Relaxed point defects in Pt3Sb2 (Ibam)

Each is one defect in a periodic cell, named by the atoms that it adds and removes. Nearby atoms may have rearranged, and its site needn't be the most stable one. Unless it was free, the lattice is the bulk crystal's, which may come from another functional.

One Pt vacancy (Pt29Sb20), relaxed in r2SCAN:
49
Lattice="-3.275 5.5043 8.0344 3.275 5.5043 -8.0344 -13.0999 -22.0171 5.3563" pbc="T T T"
Pt -0.008 -0.004 -6.657
Sb -1.593 -1.693 -5.32
Pt -3.275 -5.462 -4.017
Pt -0.021 0.005 -3.951
Sb -4.836 -7.199 -2.695
Pt -0.826 4.288 -2.69
Pt 0.848 6.705 -2.729
Pt -2.411 -1.207 -2.597
Sb -1.557 1.693 -2.618
Sb -8.133 -12.701 -0.025
Pt -5.704 -6.745 0.019
Sb -4.855 -3.827 -0.006
Pt -4.121 -1.241 -0.019
Pt -2.396 1.191 0.012
Sb -1.692 3.812 0.025
Pt -0.851 6.737 0.044
Sb -1.552 -1.629 0.138
Sb -8.129 -9.298 2.611
Pt -7.414 -6.711 2.597
Sb -1.561 1.625 2.585
Sb -11.376 -18.221 2.676
Sb -11.548 -12.717 2.68
Pt -8.999 -12.225 2.69
Pt -10.673 -9.808 2.729
Pt -5.722 -4.291 2.685
Sb -4.989 -1.695 2.695
Pt -2.422 -1.197 2.691
Pt -4.126 1.236 2.708
Sb -1.707 7.19 2.731
Pt -12.239 -17.748 5.343
Sb -11.393 -14.827 5.303
Pt -10.678 -12.206 5.343
Pt -8.974 -9.772 5.326
Sb -8.232 -7.197 5.32
Pt -7.378 -4.291 5.35
Sb -11.539 -9.383 5.449
Sb -4.971 1.71 5.423
Pt -9.817 -5.508 6.657
Pt -6.545 -0.02 6.713
Pt -3.267 5.483 6.858
Sb -11.548 -12.638 7.896
Pt -13.961 -17.748 8.047
Pt -12.249 -15.28 7.99
Pt -10.703 -9.818 8.023
Sb -8.245 -3.827 8.04
Pt -13.108 -11.03 9.211
Pt -9.83 -5.524 9.356
Sb -11.543 -9.316 10.652
Pt -13.079 -11.004 11.985
